Relaxed structures: amorphous Si70Sr30 oxynitride with 18% N

A learned potential made each cell by melting and quenching, and DFT then relaxed it at 0 K.

A cell of the glass, with its volume free (N10O48Si26Sr11), relaxed in r2SCAN+rVV10:
95
Lattice="11.1595 0 0 0 11.1595 0 0 0 11.1595" pbc="T T T"
N 9.258 0.382 0.285
O 4.151 7.555 0.429
Si 5.18 8.884 0.705
Si 4.167 0.636 0.978
O 2.599 1.026 1.011
O 8.191 5.92 1.022
Si 6.614 2.447 1.504
O 6.382 8.225 1.496
Sr 8.769 8.47 1.469
N 4.297 10.119 1.532
O 5.154 1.715 1.698
Si 9.099 0.741 1.897
Sr 5.336 5.957 1.932
O 9.59 4.115 2.093
O 7.684 1.422 2.265
N 6.711 3.913 2.251
Si 8.086 4.804 2.257
O 10.345 1.666 2.633
O 9.19 10.574 2.89
O 2.418 8.751 2.961
Si 3.773 9.832 3.213
Si 10.092 3.159 3.267
O 1.327 6.172 3.466
O 9.845 7.858 3.506
N 8.042 5.732 3.659
O 3.268 0.097 3.766
O 0.413 3.626 3.848
Si 1.998 7.575 4.006
Sr 1.291 1.047 4.141
O 8.956 3.164 4.416
O 5.709 6.614 4.404
Si 9.253 6.696 4.382
N 4.823 9.237 4.354
Si 9.242 10.516 4.526
Si 0.714 5.124 4.577
O 3.302 7.029 4.78
O 10.835 10.326 4.937
O 10.391 5.66 4.976
Si 7.022 5.914 5.029
Si 4.762 7.775 5.114
O 8.182 9.49 5.125
O 8.869 0.775 5.195
O 1.093 8.139 5.237
Si 8.556 2.257 5.698
N 8.197 6.9 5.809
Sr 4.856 0.285 5.865
O 6.584 4.733 6.03
O 1.46 4.991 5.969
Si 0.131 9.174 6.059
O 4.58 2.861 6.291
O 7.086 2.281 6.361
Si 8.438 8.485 6.431
O 1.89 1.109 6.52
O 4.897 7.656 6.705
O 9.607 2.816 6.811
Si 5.956 3.44 6.838
N 10.059 8.5 6.886
O 1.234 9.824 7.115
Sr 2.467 3.29 7.294
Sr 2.509 7.435 7.314
Sr 10.203 5.439 7.492
Si 1.207 0.223 7.688
O 10.718 0.574 7.732
O 7.564 8.941 7.673
O 5.074 10.829 8.091
Si 10.22 2.082 8.155
N 5.856 3.868 8.522
O 0.201 3.09 8.63
O 0.636 6.663 8.682
Sr 6.154 7.438 8.728
O 1.667 0.425 9.207
O 8.987 1.862 9.155
O 3.891 6.107 9.245
Sr 9.387 9.561 9.157
O 2.838 8.456 9.518
O 3.205 3.637 9.555
Si 4.522 4.536 9.577
Si 5.593 10.845 9.564
O 7.203 0.066 9.721
O 8.179 4.778 9.726
Si 6.773 3.908 10.058
O 8.363 7.435 10.082
Si 0.391 6.918 10.251
Si 3.16 7.14 10.342
O 5.584 9.346 10.336
Si 8.171 1.206 10.411
O 4.676 0.58 10.578
Sr 1.488 2.519 10.653
O 10.394 5.811 10.703
Si 8.771 5.999 10.652
O 11.082 8.405 10.72
N 5.567 4.798 10.857
N 7.193 2.494 10.994
O 1.82 6.483 11.017
Sr 1.815 10.003 11.026

A cell of the glass, with its volume free (N12O50Si28Sr12), relaxed in r2SCAN+rVV10:
102
Lattice="11.254 0 0 0 11.254 0 0 0 11.254" pbc="T T T"
O 0.761 9.355 0.017
O 5.872 9.482 0.022
Si 8.282 1.631 0.146
O 10.548 3.599 0.102
Sr 9.554 5.98 0.192
O 7.651 3.125 0.282
O 6.922 5.657 0.324
N 0.973 6.519 0.353
O 3.948 11.177 0.544
Si 2.232 5.521 0.917
Si 3.772 1.482 1.017
Si 0.584 8.045 0.999
O 8.21 9.689 1
Si 4.918 10.045 1.225
O 9.118 1.207 1.425
N 10.23 8.006 1.524
Sr 0.015 11.231 1.513
Si 11.148 3.643 1.601
N 1.546 4.098 1.686
O 4.114 8.727 1.703
O 4.929 2.286 1.785
O 2.491 1.382 2.023
O 3.178 6.318 2.076
Si 9.039 8.928 2.161
O 1.558 8.369 2.407
O 5.647 10.81 2.43
O 0.148 2.261 2.465
O 10.129 4.551 2.5
Si 3.085 7.839 2.601
Si 1.773 2.716 2.694
Sr 6.7 5.565 2.727
O 7.053 3.23 3.069
O 8.033 7.955 3.112
Si 5.537 2.769 3.227
O 9.589 10.114 3.247
O 4.783 4.206 3.654
Sr 8.492 1.348 3.832
Si 5.589 11.072 4.081
Si 10.05 4.579 4.185
O 8.972 5.83 4.247
O 3.502 7.847 4.188
N 2.141 2.852 4.263
N 5.291 1.552 4.388
Si 8.663 7.378 4.531
O 7.026 10.719 4.645
O 0.304 5.032 4.769
Si 10.127 9.898 4.832
N 4.285 10.324 4.767
O 9.541 3.269 4.876
O 9.989 8.206 4.917
O 2.867 5.36 5.12
Si 1.698 4.152 5.185
Si 4.401 4.773 5.163
N 0.477 10.311 5.186
Sr 2.466 0.565 5.324
O 5.574 5.928 5.365
Sr 1.065 7.57 5.357
Si 4.051 8.859 5.414
O 7.587 7.566 5.69
Si 5.441 2.074 6.068
N 9.379 10.717 6.125
N 4.588 3.566 6.298
O 5.309 8.318 6.346
Si 6.244 6.997 6.402
O 2.835 8.794 6.504
O 11.206 1.503 6.552
O 6.909 1.771 6.621
Si 10.985 11.085 6.622
N 1.776 3.63 6.794
O 4.283 1.352 7.026
O 8.852 5.325 7.036
Sr 7.138 10.514 7.057
Sr 8.911 2.976 7.295
Si 3.333 2.801 7.375
Si 0.812 2.447 7.597
O 6.667 6.597 7.93
O 2.159 1.577 7.982
O 1.062 7.646 7.955
Si 2.661 8.032 8.011
O 3.481 6.637 8.07
O 0.263 10.646 8.068
Si 8.209 5.913 8.346
N 11.151 3.153 8.78
O 3.483 3.634 8.758
Sr 1.49 5.369 8.95
O 3.259 8.974 9.169
O 7.839 4.601 9.333
O 9.078 6.894 9.267
Sr 10.409 8.909 9.253
O 7.931 9.756 9.511
Sr 2.129 11.035 9.699
O 9.222 1.735 10.036
Sr 4.835 7.149 10.002
Si 10.758 2.355 10.19
O 5.535 3.773 10.206
Si 3.925 3.733 10.302
Si 6.957 4.304 10.689
O 0.478 1.254 10.814
O 3.46 2.266 10.908
N 3.285 5.113 10.93
Si 7.359 10.167 10.931
O 7.111 0.53 11.059

A cell of the glass, with its volume free (N10O48Si26Sr11), relaxed in r2SCAN+rVV10:
95
Lattice="10.9379 0 0 0 10.9379 0 0 0 10.9379" pbc="T T T"
O 2.111 2.341 0.111
Si 0.967 7.256 0.106
O 7.126 6.505 0.25
O 1.879 10.565 0.334
O 6.312 1.327 0.508
O 9.608 3.373 0.749
O 10.767 6.295 0.716
Sr 10.119 0.394 0.816
Si 2.23 1.036 1.099
Sr 5.291 4.623 1.203
O 1.993 7.867 1.188
O 7.887 10.095 1.481
Sr 8.843 7.8 1.587
Si 7.112 0.54 1.715
O 3.74 0.986 1.654
Sr 0.833 3.991 1.762
Sr 4.38 8.501 1.801
Si 8.688 3.192 2.051
O 1.109 1.371 2.184
O 8.32 1.584 2.163
O 10.836 9.131 2.302
O 7.439 4.128 2.356
Si 1.348 8.532 2.594
O 3.87 6.205 2.717
N 6.019 0.473 3.004
Si 4.606 1.484 2.954
O 2.5 9.531 3.047
O 4.763 3.052 3.083
O 9.831 3.338 3.245
O 1.453 7.209 3.591
Si 2.744 6.237 3.848
O 8.463 7.866 3.805
O 1.986 4.772 4.028
O 5.211 8.932 3.992
O 3.994 0.618 4.267
Si 5.292 10.479 4.302
O 10.134 0.771 4.354
Sr 1.573 0.222 4.46
Si 10.175 2.344 4.493
Sr 8.364 10.198 4.497
O 0.843 2.678 4.666
Sr 6.538 4.109 4.703
Si 8.486 7.206 5.264
Si 1.668 3.888 5.372
O 3.332 6.467 5.364
O 7.21 6.229 5.498
O 9.904 6.384 5.467
O 9.1 2.893 5.592
O 6.158 10.618 5.666
O 3.069 3.355 5.996
O 8.4 8.491 6.313
O 5.052 1.782 6.496
N 0.652 4.582 6.573
Sr 5.988 7.996 6.632
Si 10.839 6.15 6.747
O 3.533 8.637 6.664
Si 2.852 7.154 6.75
O 2.486 0.055 6.946
N 7.841 0.908 7.034
Si 8.454 2.454 7.049
N 1.205 7.343 7.028
O 0.677 2.022 7.091
Si 6.1 0.656 7.17
Si 3.967 2.733 7.225
O 7.271 3.621 7.183
Si 3.521 9.92 7.663
O 5.059 10.319 7.745
Si 0.203 3.435 7.781
O 4.857 3.936 7.859
O 3.687 6.369 7.918
Si 1.626 1.049 7.991
O 9.56 3.166 8.109
N 10.202 6.371 8.308
Si 6.346 4.09 8.439
Sr 8.82 9.794 8.448
N 2.937 2.131 8.468
Si 0.641 7.277 8.686
O 5.979 1.285 8.778
O 6.574 5.66 8.768
N 0.624 0.193 8.992
O 6.797 8.249 9.079
O 2.863 9.492 9.09
O 0.931 3.701 9.219
Si 3.422 6.011 9.532
Si 2.48 3.236 9.724
N 1.851 6.61 9.743
O 6.918 3.341 9.816
Si 6.337 6.934 9.844
Si 1.423 9.932 9.808
O 8.408 0.887 9.986
Si 6.993 1.618 9.971
Sr 9.059 5.004 10.04
N 0.338 8.559 9.954
N 3.497 4.465 10.189
O 4.694 6.857 10.272

A cell of the glass, with its volume free (N10O48Si26Sr11), relaxed in r2SCAN+rVV10:
95
Lattice="10.8554 0 0 0 10.8554 0 0 0 10.8554" pbc="T T T"
Si 9.995 0.094 0.149
O 0.778 2.891 0.106
Si 0.932 7.406 0.097
O 2.121 6.284 0.199
Si 4.402 1.087 0.258
Si 5.234 4.189 0.283
Si 6.354 9.851 0.292
N 8.892 3.543 0.54
O 6.646 4.915 0.467
N 0.8 0.245 0.596
O 2.999 1.919 0.899
O 5.287 2.693 0.908
O 5.545 0.225 1.092
Si 1.365 1.75 1.111
O 4.244 5.128 1.193
N 8.517 6.388 1.234
Si 8.13 4.752 1.388
O 9.009 0.095 1.486
O 0.207 7.344 1.531
Si 2.765 5.774 1.614
O 7.085 9.167 1.607
Sr 6.048 6.814 2.3
Si 9.602 7.076 2.286
O 1.95 4.667 2.36
Sr 7.295 1.958 2.475
Si 8.256 9.875 2.532
O 0.928 2.137 2.599
O 3.285 6.959 2.655
O 9.266 8.647 2.777
O 7.653 4.293 2.862
Sr 3.811 3.152 3.057
O 9.704 6.384 3.737
N 7.676 10.653 3.875
Si 0.671 1.297 3.976
N 1.033 10.565 4.044
O 3.346 9.102 4.084
Si 2.878 7.576 4.153
N 3.704 0.848 4.278
Sr 0.576 4.896 4.303
O 5.481 5.385 4.322
O 9.949 1.622 4.38
O 5.84 2.506 4.62
Si 2.611 10.465 4.616
O 1.401 7.27 4.661
O 1.437 2.344 5.022
Sr 10.287 8.581 5.026
N 3.051 4.38 5.189
Si 4.851 1.438 5.306
Sr 7.568 4.679 5.299
Si 4.334 5.419 5.439
O 3.801 6.98 5.393
Si 7.386 10.785 5.495
Si 9.765 1.646 6.003
Si 2.555 3.031 5.996
O 5.851 0.298 6.078
O 8.232 1.156 6.3
O 7.946 9.44 6.265
O 2.33 10.221 6.319
O 9.858 3.234 6.362
O 7.523 6.795 6.464
O 3.83 2.103 6.599
O 10.823 0.735 6.802
O 0.117 5.533 6.825
O 4.763 5.216 7.041
Si 7.532 8.172 7.224
O 1.558 3.393 7.287
Sr 1.979 7.08 7.272
Si 1.055 10.47 7.42
Si 10.847 4.07 7.451
N 0.233 8.992 7.571
O 6.158 8.683 7.967
Sr 4.226 10.465 7.993
O 6.961 4.112 8.121
Si 5.637 4.957 8.361
O 8.66 8.048 8.433
O 3.776 7.992 8.624
N 1.819 0.176 8.805
Sr 7.336 1.753 8.894
Si 10.146 8.572 8.876
N 10.233 3.863 8.951
O 5.988 6.387 9.094
Si 5.274 7.858 9.1
Sr 2.646 2.698 9.223
Sr 8.576 5.721 9.431
O 4.768 1.475 9.567
O 4.697 4.26 9.576
O 10.757 7.191 9.67
O 7.17 10.535 9.989
O 9.619 1.401 10.084
O 9.889 9.613 10.109
Si 1.922 10.34 10.341
Si 10.073 3.02 10.365
O 5.542 8.508 10.593
O 1.669 8.759 10.551
O 3.458 10.562 10.814

A cell of the glass, with its volume free (N12O50Si28Sr12), relaxed in r2SCAN+rVV10:
102
Lattice="11.4036 0 0 0 11.4036 0 0 0 11.4036" pbc="T T T"
O 1.332 0.545 0.067
O 5.099 9.222 0.135
N 9.041 5.5 0.176
Si 2.831 0.991 0.307
O 4.419 6.506 0.448
O 3.893 11.171 0.474
Si 7.599 6.242 0.615
Si 4.999 4.991 0.715
O 2.629 8.818 0.741
O 6.596 4.88 0.779
O 11.327 6.85 0.879
Sr 0.185 2.549 1.062
O 1.876 4.44 1.08
Si 8.674 0.506 1.292
Si 3.839 9.683 1.398
O 2.938 2.072 1.538
O 8.694 2.164 1.502
Sr 7.066 9.074 1.58
O 10.232 0.159 1.697
O 4.343 4.312 2.026
Si 2.86 3.629 2.054
O 7.701 6.93 2.104
Sr 1.743 7.396 2.4
O 7.617 0.007 2.478
O 4.839 8.977 2.548
O 2.956 10.528 2.691
Sr 9.847 6.279 2.822
O 5.136 0.59 2.998
Si 8.763 2.649 3.138
Si 10.707 0.378 3.26
O 0.689 1.228 3.332
O 9.565 3.975 3.354
Si 6.63 0.835 3.512
N 2.215 3.498 3.67
N 7.203 2.46 3.791
Si 3.837 11.316 3.756
O 9.607 1.402 3.855
O 10.714 10.319 3.878
O 0.513 5.644 4.157
O 3.081 6.154 4.241
Si 1.722 2.002 4.383
O 3.036 1.085 4.507
Si 1.963 5.017 4.457
O 1.264 8.618 4.526
Sr 4.79 7.889 4.713
O 4.466 10.465 5.031
O 9.165 6.862 5.111
Si 0.216 9.662 5.081
N 6.766 0.457 5.191
Si 7.123 2.123 5.497
Sr 10.224 4.633 5.724
O 0.873 10.922 5.867
N 1.038 2.202 5.969
O 1.902 4.684 6.116
O 10.571 9.017 6.137
Si 5.667 10.898 6.064
O 8.493 2.498 6.298
O 5.851 2.79 6.26
Si 9.693 7.632 6.406
O 6.344 9.459 6.37
Sr 1.746 7.207 6.5
Si 0.66 0.725 6.93
Si 1.945 3.32 6.985
O 3.821 8.275 6.97
O 10.421 0.845 7.24
O 5.2 0.438 7.343
N 10.677 6.594 7.29
Si 4.95 2.109 7.431
O 8.518 8.304 7.356
N 3.334 2.483 7.501
Si 9.316 1.986 7.662
O 6.089 7.261 7.739
Si 6.968 8.63 7.673
O 10.056 3.445 8.007
O 3.666 5.855 8.04
Si 4.445 7.238 8.035
N 1.5 0.468 8.368
N 1.308 3.332 8.616
O 8.393 1.366 8.79
Si 11.174 6.896 8.84
Si 2.327 1.843 8.858
O 5.588 2.591 8.857
O 1.211 7.668 8.923
O 6.998 9.671 8.879
Sr 9.262 10.342 9.164
Si 11.156 3.77 9.267
O 4.314 7.831 9.599
N 11.258 5.413 9.786
O 10.19 7.648 9.975
Sr 2.039 9.725 9.999
N 3.386 1.763 10.224
Sr 2.458 5.717 10.167
Sr 5.898 11.256 10.211
Si 4.852 2.675 10.336
O 10.58 2.856 10.441
Sr 8.089 3.265 10.65
O 4.483 4.217 10.748
Si 5.267 7.696 10.947
N 6.866 7.338 10.98
Si 10.388 6.324 11.077
O 5.945 2.059 11.307
O 8.236 11.186 11.36

A cell of the glass, with its volume free (N10O49Si26Sr12), relaxed in r2SCAN+rVV10:
97
Lattice="11.1147 0 0 0 11.1147 0 0 0 11.1147" pbc="T T T"
O 8.999 7.145 0.205
O 5.765 7.747 0.344
O 3.186 8.385 0.462
O 10.811 9.098 0.459
O 7.999 0.466 0.933
Sr 7.632 9.182 1.01
O 7.356 3.339 1.059
Sr 10.742 1.078 1.26
O 1.398 2.903 1.339
Si 2.997 2.984 1.302
O 1.66 0.012 1.451
Sr 1.082 5.296 1.588
N 9.628 4.799 1.709
Si 9.262 6.404 1.687
O 3.529 4.362 1.932
O 3.755 1.653 1.975
Sr 5.244 5.921 2.015
Si 3.069 8.737 2.059
Si 10.995 8.865 2.125
Si 8.458 3.769 2.215
O 10.531 7.263 2.238
Sr 6.333 1.302 2.435
Si 2.796 0.394 2.465
O 7.864 6.829 2.498
O 1.486 8.654 2.504
O 3.8 10.165 2.492
O 8.918 2.28 2.813
N 9.955 9.924 2.827
O 3.834 7.684 3.011
O 7.253 10.054 3.198
O 7.412 4.421 3.324
O 1.106 5.585 3.945
Si 7.599 5.961 3.927
Si 8.716 10.019 3.932
O 2.348 0.648 4.014
O 11.077 1.602 4.078
Si 9.499 1.769 4.287
O 5.253 0.793 4.404
O 6.166 6.353 4.503
Sr 5.482 9.44 4.575
O 1.89 3.169 4.774
N 9.045 6.102 4.788
N 8.769 0.37 4.921
Si 1.391 1.61 4.915
Sr 2.096 7.612 4.912
O 8.488 8.751 5.047
O 9.148 3.072 5.19
Si 1.406 4.655 5.188
O 11.054 8.202 5.151
Si 9.638 7.649 5.456
Si 5.619 1.349 5.858
N 6.423 2.867 5.956
Sr 4.861 4.8 6.069
Si 9.647 5.274 6.136
O 2.507 5.381 6.132
O 0.019 4.59 6.222
Si 7.992 3.013 6.385
N 1.336 1.208 6.538
Si 8.12 0.254 6.551
N 6.46 0.088 6.683
O 4.174 1.652 6.654
O 4.758 8.387 6.731
O 9.778 6.745 6.973
O 8.548 4.442 7.058
O 8.582 1.73 7.25
Si 2.8 0.978 7.252
O 8.963 10.239 7.385
O 2.212 8.095 7.471
O 3.333 10.537 7.562
Si 3.491 8.94 7.765
Si 5.673 7.805 8.022
O 7.221 8.326 8.059
N 5.729 6.144 8.163
Sr 1.305 6.039 8.252
Sr 10.736 2.324 8.43
O 4.016 4.096 8.636
Si 8.305 9.462 8.651
O 2.881 1.594 8.795
Sr 5.368 0.355 8.941
Sr 8.258 6.107 8.987
N 4.547 8.627 9.133
O 1.447 3.789 9.244
Si 4.972 5.234 9.349
O 9.513 8.513 9.276
Si 2.879 3.122 9.403
O 8.684 3.964 9.843
N 7.51 10.396 9.751
O 9.675 1.097 10.118
O 7.008 1.896 10.052
O 6.107 4.489 10.271
O 4.005 6.192 10.306
O 0.252 6.772 10.25
Si 8.167 0.668 10.463
Si 7.366 3.432 10.521
Si 4.397 7.801 10.642
Si 10.331 7.915 10.567
O 3.548 2.915 10.856
